Relaxed structures from a DFT study of Ni substituting for Al at the Σ9 (221)[1-10] symmetric tilt grain boundary in CsCl-type NiAl

They can include metastable forms and reference structures, such as a clean host or a free molecule. Learned potentials proposed many of the starting structures, and made any amorphous part.

A periodic cell (Al83Ni85), relaxed in r2SCAN with the first 21 atoms held:
168
Lattice="6.075 6.075 0 -6.075 6.075 0 0 0 27.7289" pbc="T T T"
Al -4.05 4.291 0.31
Al 0 4.291 0.31
Al 4.05 4.291 0.31
Ni 0 2.107 1.282
Ni -4.05 6.519 1.345
Ni 0 6.519 1.345
Ni 4.05 6.519 1.345
Ni -2.025 8.182 1.282
Ni 2.025 8.182 1.282
Ni -2.025 4.365 26.165
Ni 2.025 4.366 26.165
Ni 0 10.44 26.165
Ni -4.05 5.968 26.339
Ni 0 5.968 26.339
Ni 4.05 5.968 26.339
Al -2.025 2.268 27.45
Al 2.025 2.268 27.45
Al 0 8.343 27.45
Al 0 0.327 27.491
Al -2.025 6.402 27.491
Al 2.025 6.402 27.491
Al -2.026 5.58 2.286
Al 2.024 5.581 2.286
Al -0.001 11.654 2.288
Al -2.026 2.73 2.749
Al 2.023 2.73 2.75
Ni -4.053 4.197 2.744
Ni -0.003 4.2 2.742
Ni 4.047 4.198 2.744
Al -0.002 8.804 2.75
Ni -0.002 1.58 3.666
Ni -2.029 7.657 3.666
Ni 2.024 7.657 3.666
Al -4.052 6.251 4.016
Al -0.002 6.254 4.014
Al 4.049 6.252 4.016
Ni -2.028 4.803 4.539
Ni 2.022 4.803 4.539
Ni -0.003 10.875 4.543
Al -0.002 3.512 5.044
Al -2.027 9.586 5.047
Al 2.023 9.586 5.048
Ni -2.026 2.153 5.45
Ni 2.02 2.153 5.451
Ni -0.003 8.23 5.453
Al -0.002 0.789 5.966
Al -2.029 6.867 5.964
Al 2.024 6.867 5.964
Ni -4.054 5.526 6.425
Ni -0.002 5.531 6.419
Ni 4.049 5.527 6.423
Al -2.029 4.174 6.922
Al 2.022 4.174 6.921
Al -0.003 10.244 6.938
Ni -0.004 2.818 7.405
Ni -2.032 8.893 7.41
Ni 2.024 8.893 7.412
Al -4.055 7.552 7.857
Al -0.004 7.556 7.857
Al 4.047 7.552 7.856
Ni -0.004 0.12 8.379
Ni -2.032 6.196 8.374
Ni 2.023 6.197 8.374
Al -4.059 4.848 8.812
Al 4.05 4.847 8.809
Al -0.005 4.857 8.797
Ni -2.027 3.529 9.308
Ni 2.019 3.531 9.307
Ni -0.004 9.591 9.353
Al -0.004 2.11 9.783
Al -2.029 8.193 9.78
Al 2.018 8.191 9.783
Ni -4.049 6.841 10.196
Ni 4.041 6.839 10.192
Ni -0.006 6.85 10.192
Al -2.031 5.553 10.883
Al 2.021 5.556 10.883
Al -0.004 11.632 10.895
Ni -4.059 4.088 11.119
Ni -0.004 4.098 11.088
Ni 4.052 4.092 11.117
Al -2.023 2.813 11.659
Al 2.015 2.817 11.658
Al -0.004 8.848 11.762
Ni -2.066 7.732 12.231
Ni 2.058 7.735 12.242
Ni -0.002 1.688 12.295
Ni -4.056 6.131 12.498
Ni 0 6.141 12.479
Ni 4.053 6.134 12.496
Al -0.004 3.806 13.574
Al -2.007 5.781 13.642
Al 2.007 5.771 13.64
Al -1.966 9.786 13.636
Al 1.96 9.79 13.636
Al -0.003 11.809 13.634
Ni -0.044 7.956 14.054
Al -4.086 7.849 14.162
Al 4.074 7.848 14.163
Ni -2.034 3.961 15.118
Ni 2.031 3.959 15.12
Ni -4.021 5.639 15.207
Ni 0 5.637 15.2
Ni 4.019 5.637 15.207
Ni 0.001 10.1 15.199
Al -0.001 0.503 16.137
Al -1.997 6.676 16.091
Al 1.998 6.671 16.092
Al -0.001 3.377 16.587
Ni -4.059 7.976 16.592
Ni 0.004 8.014 16.581
Ni 4.06 7.976 16.591
Al -2.034 9.453 16.625
Al 2.035 9.454 16.626
Ni -2.018 4.558 17.483
Ni 2.017 4.556 17.485
Ni 0 10.609 17.545
Al -0.001 5.946 17.848
Al -4.042 5.933 17.857
Al 4.041 5.933 17.857
Ni -0.001 1.303 18.383
Ni -2.032 7.374 18.379
Ni 2.03 7.373 18.38
Al -2.025 2.608 18.879
Al 2.023 2.607 18.88
Al -0.001 8.658 18.891
Ni 0 3.952 19.276
Ni -2.024 10.025 19.287
Ni 2.025 10.025 19.286
Al -2.026 5.306 19.802
Al 2.024 5.306 19.803
Al -0.001 11.386 19.822
Ni -4.05 6.65 20.261
Ni 0 6.639 20.263
Ni 4.049 6.65 20.26
Al -0.001 1.929 20.763
Al -2.025 7.999 20.764
Al 2.023 7.999 20.764
Ni -2.03 3.276 21.251
Ni 2.028 3.276 21.252
Ni -0.001 9.348 21.259
Al -4.052 4.612 21.694
Al -0.001 4.608 21.691
Al 4.049 4.612 21.695
Ni -2.027 5.964 22.215
Ni 2.022 5.964 22.215
Ni -0.002 12.045 22.222
Al -4.05 7.317 22.643
Al -0.002 7.314 22.645
Al 4.047 7.317 22.643
Ni -0.001 2.555 23.158
Ni -2.025 8.629 23.159
Ni 2.022 8.629 23.159
Al -2.027 3.968 23.635
Al 2.025 3.969 23.636
Al -0.001 10.045 23.638
Ni -4.05 5.33 24.014
Ni -0.002 5.325 24.014
Ni 4.048 5.331 24.014
Al -0.001 0.507 24.745
Al -2.025 6.581 24.743
Al 2.023 6.581 24.743
Ni -4.051 8.046 24.955
Ni -0.002 8.046 24.955
Ni 4.047 8.046 24.954
Al 0 3.286 25.5
Al -2.025 9.362 25.499
Al 2.024 9.362 25.499

A slab (Al83Ni85), relaxed in r2SCAN with the first 21 atoms held:
168
Lattice="6.075 6.075 0 -6.075 6.075 0 0 0 39.63" pbc="T T F"
Ni -2.024 4.349 16.581
Ni 2.026 4.349 16.581
Ni 0.001 10.424 16.581
Ni -4.049 5.957 16.733
Ni 0.001 5.957 16.733
Ni 4.051 5.957 16.733
Al -2.024 2.251 17.849
Al 2.026 2.251 17.849
Al 0.001 8.326 17.849
Al 0.001 0.313 17.891
Al -2.024 6.388 17.891
Al 2.026 6.388 17.891
Al -4.049 4.27 18.435
Al 0.001 4.27 18.435
Al 4.051 4.27 18.435
Ni 0.001 2.087 19.417
Ni -2.024 8.162 19.417
Ni 2.026 8.162 19.417
Ni -4.049 6.499 19.472
Ni 0.001 6.499 19.472
Ni 4.051 6.499 19.472
Al 2.028 6.728 6.499
Al 0.15 0.543 6.615
Al -2.171 6.617 6.616
Ni -0.017 8.006 7.028
Ni 4.072 8.005 7.026
Ni -4.047 8.084 7.064
Al -0.002 3.309 7.245
Al -2.019 9.385 7.245
Al 2.027 9.441 7.258
Ni -2.004 4.535 7.868
Ni 2.028 4.587 7.858
Ni -0.015 10.611 7.87
Ni -4.048 5.895 8.146
Al -0.006 5.932 8.216
Al 4.059 5.933 8.217
Ni 2.027 7.287 8.836
Ni 0.013 1.258 8.87
Ni -2.033 7.334 8.869
Al -2.02 2.554 9.294
Al 2.026 2.579 9.303
Al -0.002 8.629 9.295
Ni -0.008 3.941 9.714
Ni -2.014 10.016 9.714
Ni 2.026 9.987 9.708
Al -2.054 5.278 10.177
Al 2.026 5.275 10.214
Al 0.031 11.353 10.179
Ni -4.048 6.608 10.618
Ni -0.011 6.6 10.678
Ni 4.064 6.601 10.678
Al 0.002 1.908 11.194
Al -2.025 7.983 11.194
Al 2.026 7.971 11.178
Ni -2.031 3.262 11.644
Ni 0.008 9.336 11.646
Ni 2.026 3.265 11.653
Al -4.05 4.596 12.102
Al -0.005 4.589 12.109
Al 4.056 4.589 12.109
Ni -2.026 5.949 12.614
Ni 2.025 5.954 12.627
Ni 0.001 12.024 12.615
Al -4.049 7.299 13.026
Al 0 7.304 13.05
Al 4.052 7.305 13.05
Ni 0.002 2.54 13.571
Ni -2.026 8.614 13.57
Ni 2.025 8.615 13.565
Al -2.025 3.954 14.039
Al 2.026 3.952 14.04
Al 0.001 10.029 14.039
Ni -4.05 5.324 14.408
Ni 0.001 5.314 14.414
Ni 4.048 5.314 14.414
Al -0.001 0.491 15.143
Al -2.023 6.566 15.143
Al 2.025 6.567 15.147
Ni -4.05 8.027 15.354
Ni 0 8.034 15.36
Ni 4.049 8.034 15.36
Al 0.001 3.276 15.9
Al -2.025 9.351 15.9
Al 2.026 9.355 15.896
Al -2.024 5.57 20.411
Al 2.026 5.57 20.411
Al 0.001 11.644 20.411
Al -2.025 2.72 20.874
Al 2.025 2.72 20.874
Ni -4.05 4.188 20.867
Ni -0.001 4.188 20.866
Ni 4.05 4.188 20.866
Al 0.001 8.794 20.874
Ni 0 1.575 21.796
Ni -2.025 7.65 21.796
Ni 2.025 7.65 21.796
Al -4.049 6.247 22.136
Al 0.001 6.247 22.135
Al 4.051 6.247 22.135
Ni -2.024 4.797 22.661
Ni 2.025 4.797 22.661
Ni 0 10.872 22.661
Al 0.001 3.509 23.167
Al -2.024 9.584 23.167
Al 2.026 9.584 23.167
Ni -2.025 2.151 23.573
Ni 2.025 2.151 23.572
Ni 0 8.226 23.573
Al 0 0.789 24.09
Al -2.025 6.864 24.089
Al 2.025 6.864 24.09
Ni -4.05 5.529 24.538
Ni 0 5.53 24.537
Ni 4.05 5.53 24.537
Al -2.025 4.176 25.044
Al 2.025 4.176 25.043
Al 0 10.251 25.044
Ni 0 2.822 25.521
Ni -2.025 8.897 25.521
Ni 2.025 8.897 25.522
Al -4.05 7.558 25.976
Al 0 7.558 25.976
Al 4.05 7.558 25.976
Ni 0 0.125 26.499
Ni -2.025 6.2 26.498
Ni 2.026 6.2 26.498
Al -4.051 4.855 26.918
Al -0.001 4.855 26.918
Al 4.049 4.855 26.918
Ni -2.025 3.547 27.431
Ni 2.024 3.547 27.431
Ni 0 9.622 27.431
Al -0.001 2.121 27.889
Al -2.026 8.196 27.888
Al 2.024 8.196 27.889
Ni -4.05 6.827 28.303
Ni -0.001 6.827 28.303
Ni 4.05 6.827 28.303
Al -2.025 5.577 29.067
Al 2.025 5.577 29.067
Al 0 11.652 29.067
Ni -4.049 4.116 29.227
Ni 0.001 4.116 29.226
Ni 4.051 4.116 29.226
Al -2.025 2.796 29.746
Al 2.025 2.797 29.746
Al 0 8.871 29.746
Ni 0 1.708 30.371
Ni -2.025 7.783 30.371
Ni 2.025 7.783 30.371
Ni -4.049 6.185 30.622
Ni 0.001 6.185 30.621
Ni 4.051 6.185 30.622
Al 0.001 3.771 31.682
Al -2.024 9.846 31.682
Al 2.025 9.846 31.682
Al -2.023 5.976 31.942
Al 2.026 5.976 31.942
Al 0.002 12.051 31.942
Al -4.05 7.88 32.3
Al 0 7.88 32.3
Al 4.05 7.881 32.3
Ni -2.025 3.999 33.117
Ni 2.025 3.999 33.117
Ni -4.048 5.573 33.131
Ni 0.002 5.573 33.131
Ni 4.052 5.573 33.131
Ni 0 10.074 33.117

A slab (Al83Ni85), relaxed in r2SCAN with the first 21 atoms held:
168
Lattice="6.075 6.075 0 -6.075 6.075 0 0 0 39.63" pbc="T T F"
Ni -2.024 4.349 16.581
Ni 2.026 4.349 16.581
Ni 0.001 10.424 16.581
Ni -4.049 5.957 16.733
Ni 0.001 5.957 16.733
Ni 4.051 5.957 16.733
Al -2.024 2.251 17.849
Al 2.026 2.251 17.849
Al 0.001 8.326 17.849
Al 0.001 0.313 17.891
Al -2.024 6.388 17.891
Al 2.026 6.388 17.891
Al -4.049 4.27 18.435
Al 0.001 4.27 18.435
Al 4.051 4.27 18.435
Ni 0.001 2.087 19.417
Ni -2.024 8.162 19.417
Ni 2.026 8.162 19.417
Ni -4.049 6.499 19.472
Ni 0.001 6.499 19.472
Ni 4.051 6.499 19.472
Al 0.002 0.609 6.496
Al -2.023 6.684 6.496
Al 2.027 6.684 6.496
Ni -4.047 8.02 7.014
Ni 0.003 8.02 7.014
Ni 4.052 8.02 7.014
Al 0.002 3.303 7.236
Al -2.023 9.378 7.236
Al 2.027 9.378 7.236
Ni -2.023 4.577 7.86
Ni 2.027 4.577 7.86
Ni 0.002 10.651 7.86
Al -4.049 5.935 8.209
Al 0.001 5.935 8.209
Al 4.051 5.935 8.209
Ni 0.001 1.224 8.837
Ni -2.024 7.299 8.837
Ni 2.026 7.299 8.837
Al -2.025 2.574 9.284
Al 2.025 2.573 9.284
Al 0 8.648 9.284
Ni 0.001 3.939 9.694
Ni -2.024 10.014 9.694
Ni 2.026 10.014 9.694
Al -2.025 5.276 10.211
Al 2.025 5.276 10.211
Al 0 11.351 10.211
Ni -4.049 6.617 10.672
Ni 0.001 6.618 10.672
Ni 4.051 6.617 10.672
Al 0 1.906 11.177
Al -2.025 7.981 11.177
Al 2.025 7.981 11.177
Ni -2.025 3.257 11.645
Ni 2.025 3.257 11.645
Ni 0 9.332 11.645
Al -4.05 4.59 12.102
Al 0 4.59 12.102
Al 4.05 4.59 12.102
Ni -2.026 5.953 12.624
Ni 2.024 5.953 12.624
Ni -0.001 12.028 12.624
Al -4.05 7.306 13.047
Al 0 7.306 13.047
Al 4.05 7.306 13.047
Ni 0 2.539 13.568
Ni -2.025 8.614 13.568
Ni 2.025 8.614 13.568
Al -2.025 3.952 14.038
Al 2.025 3.952 14.038
Al 0 10.027 14.038
Ni -4.051 5.315 14.409
Ni -0.001 5.316 14.409
Ni 4.049 5.315 14.409
Al 0 0.491 15.147
Al -2.025 6.566 15.147
Al 2.025 6.566 15.147
Ni -4.051 8.033 15.359
Ni -0.001 8.033 15.359
Ni 4.049 8.033 15.359
Al 0.001 3.279 15.898
Al -2.024 9.353 15.898
Al 2.026 9.353 15.898
Al -2.024 5.57 20.412
Al 2.026 5.57 20.412
Al 0.001 11.648 20.412
Al -2.024 2.721 20.875
Al 2.025 2.721 20.875
Ni -4.05 4.19 20.866
Ni 0 4.189 20.869
Ni 4.049 4.19 20.866
Al 0 8.796 20.873
Ni 0 1.578 21.8
Ni -2.026 7.65 21.796
Ni 2.025 7.65 21.796
Al -4.05 6.249 22.136
Al 0 6.249 22.136
Al 4.051 6.249 22.136
Ni -2.024 4.8 22.664
Ni 2.024 4.801 22.665
Ni 0 10.872 22.659
Al 0 3.511 23.17
Al -2.026 9.587 23.163
Al 2.026 9.587 23.163
Ni -2.025 2.151 23.579
Ni 2.024 2.151 23.579
Ni 0 8.23 23.571
Al 0 0.787 24.092
Al -2.025 6.866 24.091
Al 2.024 6.866 24.091
Ni -4.048 5.529 24.537
Ni -0.001 5.534 24.54
Ni 4.047 5.529 24.537
Al -2.023 4.177 25.047
Al 2.021 4.177 25.048
Al -0.001 10.255 25.045
Ni -0.001 2.816 25.524
Ni -2.03 8.906 25.512
Ni 2.028 8.906 25.512
Al -4.05 7.553 25.983
Al -0.001 7.564 25.977
Al 4.047 7.554 25.983
Ni -0.002 0.124 26.501
Ni -2.018 6.2 26.5
Ni 2.016 6.2 26.501
Al -4.046 4.862 26.926
Al -0.002 4.867 26.917
Al 4.042 4.862 26.926
Ni -2.016 3.54 27.436
Ni 2.013 3.54 27.436
Ni -0.002 9.63 27.436
Al -0.002 2.107 27.891
Al -2.025 8.219 27.854
Al 2.019 8.219 27.854
Ni -4.026 6.838 28.334
Ni 4.021 6.839 28.334
Ni -0.002 6.863 28.339
Al -0.002 11.653 29.03
Al -2.012 5.543 29.075
Al 2.008 5.543 29.075
Ni -4.047 4.12 29.241
Ni 0 4.099 29.194
Ni 4.046 4.12 29.241
Al -2.031 2.802 29.787
Al 2.028 2.801 29.786
Al -0.001 8.914 29.786
Ni -2.012 7.725 30.221
Ni 2.009 7.725 30.222
Ni -0.002 1.664 30.37
Ni -0.001 6.12 30.641
Ni -4.016 6.172 30.653
Ni 4.014 6.173 30.654
Al -0.001 3.81 31.601
Al -1.979 9.666 31.716
Al 1.975 9.667 31.716
Al -0.001 11.909 31.853
Ni -0.001 8.032 32.007
Al -1.975 6.3 32.099
Al 1.973 6.298 32.099
Al -4.261 7.868 32.355
Al 4.258 7.868 32.356
Ni -2.027 4.059 32.946
Ni 2.024 4.058 32.948
Ni -4.041 5.517 33.059
Ni -0.001 5.543 33.105
Ni 4.039 5.517 33.059
Ni -0.002 10.084 33.192

A slab (Al83Ni85), relaxed in r2SCAN with the first 21 atoms held:
168
Lattice="6.075 6.075 0 -6.075 6.075 0 0 0 39.63" pbc="T T F"
Ni -2.024 4.349 16.581
Ni 2.026 4.349 16.581
Ni 0.001 10.424 16.581
Ni -4.049 5.957 16.733
Ni 0.001 5.957 16.733
Ni 4.051 5.957 16.733
Al -2.024 2.251 17.849
Al 2.026 2.251 17.849
Al 0.001 8.326 17.849
Al 0.001 0.313 17.891
Al -2.024 6.388 17.891
Al 2.026 6.388 17.891
Al -4.049 4.27 18.435
Al 0.001 4.27 18.435
Al 4.051 4.27 18.435
Ni 0.001 2.087 19.417
Ni -2.024 8.162 19.417
Ni 2.026 8.162 19.417
Ni -4.049 6.499 19.472
Ni 0.001 6.499 19.472
Ni 4.051 6.499 19.472
Al 0.002 0.576 6.526
Al -1.994 6.685 6.503
Al 1.998 6.684 6.504
Ni -4.046 8.011 7.013
Ni 4.049 8.011 7.013
Ni 0.002 8.008 7.131
Al 0.001 3.288 7.233
Al -2.012 9.357 7.295
Al 2.015 9.356 7.296
Ni -2.018 4.566 7.862
Ni 2.021 4.566 7.862
Ni 0.002 10.632 7.893
Al -4.036 5.933 8.213
Al 4.038 5.933 8.214
Al 0.001 5.92 8.254
Ni -1.999 7.287 8.832
Ni 2.003 7.286 8.832
Ni 0.002 1.206 8.861
Al -2.027 2.56 9.28
Al 2.029 2.56 9.28
Ni 0.001 8.665 9.385
Ni 0.001 3.911 9.703
Ni -2.033 10.016 9.7
Ni 2.035 10.017 9.702
Al -2.031 5.259 10.211
Al 2.032 5.258 10.211
Al 0 11.295 10.221
Ni -4.041 6.614 10.671
Ni 0.001 6.574 10.678
Ni 4.044 6.614 10.671
Al -1.972 7.993 11.145
Al 1.973 7.993 11.144
Al 0 1.89 11.184
Ni -2.039 3.238 11.636
Ni 2.04 3.237 11.636
Ni 0.002 9.346 11.729
Al -4.044 4.595 12.111
Al 0 4.575 12.102
Al 4.045 4.595 12.11
Ni -2.017 5.957 12.613
Ni 2.017 5.958 12.614
Ni 0 12.03 12.63
Al -4.04 7.303 13.045
Al 4.041 7.303 13.044
Al 0 7.294 13.06
Ni 0 2.531 13.566
Ni -2.02 8.617 13.56
Ni 2.021 8.617 13.56
Al -2.024 3.95 14.032
Al 2.025 3.949 14.032
Al 0 10.037 14.059
Ni -4.041 5.319 14.415
Ni 0 5.302 14.415
Ni 4.04 5.32 14.415
Al 0 0.492 15.147
Al -2.021 6.566 15.144
Al 2.021 6.566 15.145
Ni -4.044 8.031 15.356
Ni 0 8.034 15.367
Ni 4.044 8.031 15.356
Al 0.001 3.271 15.899
Al -2.025 9.353 15.897
Al 2.027 9.353 15.898
Al -2.024 5.571 20.412
Al 2.026 5.571 20.412
Al 0.001 11.645 20.412
Al -2.024 2.72 20.874
Al 2.025 2.72 20.874
Ni -4.051 4.188 20.867
Ni 0 4.189 20.867
Ni 4.05 4.189 20.867
Al 0 8.795 20.874
Ni 0 1.575 21.797
Ni -2.025 7.651 21.797
Ni 2.025 7.651 21.797
Al -4.049 6.248 22.136
Al 0.001 6.247 22.136
Al 4.05 6.248 22.136
Ni -2.025 4.797 22.662
Ni 2.025 4.797 22.662
Ni 0 10.873 22.662
Al 0 3.51 23.168
Al -2.025 9.585 23.168
Al 2.025 9.585 23.168
Ni -2.025 2.151 23.574
Ni 2.025 2.151 23.574
Ni 0 8.227 23.573
Al 0 0.79 24.091
Al -2.025 6.864 24.091
Al 2.025 6.864 24.091
Ni -4.051 5.53 24.538
Ni -0.001 5.53 24.539
Ni 4.049 5.531 24.538
Al -2.026 4.177 25.045
Al 2.024 4.177 25.045
Al -0.001 10.252 25.045
Ni -0.001 2.823 25.523
Ni -2.026 8.898 25.523
Ni 2.024 8.898 25.523
Al -4.051 7.559 25.977
Al -0.001 7.558 25.977
Al 4.049 7.559 25.977
Ni -0.001 0.126 26.499
Ni -2.026 6.201 26.5
Ni 2.024 6.201 26.5
Al -4.052 4.856 26.919
Al -0.002 4.856 26.919
Al 4.048 4.856 26.919
Ni -2.026 3.548 27.432
Ni 2.023 3.548 27.432
Ni -0.002 9.623 27.432
Al -0.002 2.122 27.89
Al -2.027 8.197 27.89
Al 2.023 8.197 27.89
Ni -4.052 6.828 28.305
Ni -0.002 6.828 28.305
Ni 4.048 6.828 28.305
Al -2.027 5.578 29.069
Al 2.023 5.578 29.069
Al -0.002 11.653 29.069
Ni -4.05 4.117 29.228
Ni 0 4.117 29.228
Ni 4.05 4.117 29.228
Al -2.026 2.797 29.747
Al 2.024 2.797 29.747
Al -0.001 8.872 29.747
Ni -0.001 1.709 30.373
Ni -2.026 7.784 30.373
Ni 2.024 7.784 30.373
Ni -4.05 6.186 30.624
Ni 0 6.186 30.624
Ni 4.05 6.186 30.624
Al -0.001 3.773 31.684
Al -2.026 9.848 31.684
Al 2.024 9.848 31.684
Al -2.025 5.977 31.945
Al 2.025 5.977 31.945
Al 0 12.053 31.945
Al -4.051 7.882 32.302
Al -0.001 7.882 32.302
Al 4.048 7.882 32.302
Ni -2.026 4.001 33.12
Ni 2.024 4.001 33.12
Ni -4.05 5.575 33.134
Ni 0 5.575 33.134
Ni 4.05 5.575 33.134
Ni -0.002 10.076 33.12

A slab (Al83Ni85), relaxed in r2SCAN with the first 21 atoms held:
168
Lattice="6.075 6.075 0 -6.075 6.075 0 0 0 39.63" pbc="T T F"
Ni -2.024 4.349 16.581
Ni 2.026 4.349 16.581
Ni 0.001 10.424 16.581
Ni -4.049 5.957 16.733
Ni 0.001 5.957 16.733
Ni 4.051 5.957 16.733
Al -2.024 2.251 17.849
Al 2.026 2.251 17.849
Al 0.001 8.326 17.849
Al 0.001 0.313 17.891
Al -2.024 6.388 17.891
Al 2.026 6.388 17.891
Al -4.049 4.27 18.435
Al 0.001 4.27 18.435
Al 4.051 4.27 18.435
Ni 0.001 2.087 19.417
Ni -2.024 8.162 19.417
Ni 2.026 8.162 19.417
Ni -4.049 6.499 19.472
Ni 0.001 6.499 19.472
Ni 4.051 6.499 19.472
Al 0.003 0.61 6.496
Al -2.022 6.685 6.496
Al 2.028 6.685 6.496
Ni -4.046 8.02 7.014
Ni 0.004 8.02 7.014
Ni 4.054 8.02 7.014
Al 0.003 3.304 7.236
Al -2.022 9.379 7.236
Al 2.028 9.379 7.236
Ni -2.022 4.577 7.86
Ni 2.028 4.577 7.86
Ni 0.003 10.652 7.86
Al -4.048 5.936 8.208
Al 0.002 5.936 8.209
Al 4.052 5.936 8.209
Ni 0.002 1.225 8.837
Ni -2.023 7.3 8.837
Ni 2.027 7.3 8.837
Al -2.024 2.574 9.284
Al 2.026 2.574 9.283
Al 0.002 8.649 9.283
Ni 0.002 3.94 9.694
Ni -2.023 10.015 9.694
Ni 2.027 10.015 9.694
Al -2.024 5.277 10.211
Al 2.026 5.277 10.211
Al 0.001 11.352 10.211
Ni -4.048 6.618 10.672
Ni 0.002 6.618 10.672
Ni 4.052 6.618 10.672
Al 0.001 1.907 11.177
Al -2.024 7.982 11.177
Al 2.026 7.982 11.177
Ni -2.024 3.257 11.645
Ni 2.026 3.257 11.645
Ni 0.001 9.332 11.645
Al -4.049 4.591 12.102
Al 0.001 4.591 12.102
Al 4.051 4.591 12.102
Ni -2.025 5.953 12.624
Ni 2.025 5.954 12.624
Ni 0 12.028 12.624
Al -4.049 7.306 13.047
Al 0.001 7.306 13.047
Al 4.051 7.306 13.047
Ni 0 2.54 13.568
Ni -2.025 8.614 13.568
Ni 2.025 8.614 13.568
Al -2.024 3.953 14.038
Al 2.026 3.953 14.038
Al 0 10.027 14.038
Ni -4.051 5.316 14.409
Ni -0.001 5.316 14.409
Ni 4.049 5.316 14.409
Al 0 0.491 15.147
Al -2.025 6.566 15.147
Al 2.025 6.566 15.147
Ni -4.051 8.033 15.359
Ni -0.001 8.033 15.359
Ni 4.049 8.033 15.359
Al 0.001 3.279 15.898
Al -2.024 9.354 15.898
Al 2.026 9.354 15.898
Al -2.024 5.571 20.412
Al 2.026 5.571 20.412
Al 0.001 11.645 20.412
Al -2.023 2.72 20.875
Al 2.024 2.72 20.874
Ni -4.05 4.189 20.867
Ni 0 4.19 20.867
Ni 4.049 4.189 20.867
Al 0 8.796 20.873
Ni 0 1.573 21.798
Ni -2.027 7.652 21.796
Ni 2.027 7.652 21.796
Al -4.049 6.247 22.138
Al 4.05 6.247 22.138
Al 0.001 6.25 22.134
Ni -2.022 4.799 22.663
Ni 2.023 4.799 22.663
Ni 0 10.871 22.662
Al 0.001 3.509 23.166
Al -2.027 9.586 23.167
Al 2.028 9.586 23.167
Ni -2.022 2.15 23.578
Ni 2.022 2.15 23.577
Ni 0 8.231 23.571
Al 0 0.784 24.095
Al -2.025 6.868 24.089
Al 2.025 6.867 24.09
Ni -4.045 5.529 24.541
Ni 0 5.534 24.534
Ni 4.045 5.53 24.541
Al -2.022 4.175 25.047
Al 2.022 4.175 25.047
Al 0 10.256 25.046
Ni -0.001 2.814 25.517
Ni -2.028 8.905 25.521
Ni 2.028 8.905 25.521
Al -4.05 7.555 25.981
Al -0.001 7.566 25.975
Al 4.049 7.555 25.981
Ni 0 0.122 26.514
Ni -2.017 6.201 26.495
Ni 2.016 6.201 26.495
Al -4.045 4.864 26.923
Al -0.001 4.851 26.909
Al 4.042 4.864 26.923
Ni -2.025 3.537 27.441
Ni 2.023 3.537 27.441
Ni -0.001 9.643 27.433
Al -0.002 2.123 27.885
Al -2.026 8.198 27.873
Al 2.023 8.198 27.874
Ni -4.061 6.838 28.321
Ni -0.001 6.823 28.303
Ni 4.058 6.839 28.321
Al -2.023 5.564 29.062
Al 2.021 5.564 29.062
Al -0.001 11.647 29.147
Ni -4.05 4.112 29.22
Ni 0.001 4.111 29.205
Ni 4.051 4.111 29.22
Al 0 8.881 29.734
Al -2.042 2.797 29.791
Al 2.041 2.796 29.793
Ni -0.002 1.715 30.328
Ni -1.986 7.756 30.31
Ni 1.986 7.757 30.311
Ni -4.007 6.185 30.626
Ni 0 6.176 30.633
Ni 4.007 6.184 30.625
Al 0 3.839 31.614
Al -2.032 9.804 31.645
Al 2.031 9.804 31.645
Ni 0 11.988 31.825
Al -2.047 6.026 31.982
Al 2.046 6.026 31.982
Al -1.636 1.691 32.345
Al 1.631 1.69 32.345
Al -0.001 7.879 32.308
Ni -2 3.939 33.03
Ni 2 3.938 33.03
Ni -0.001 10.067 33.038
Ni -4.056 5.495 33.087
Ni 4.055 5.495 33.086
Ni -0.001 5.588 33.122
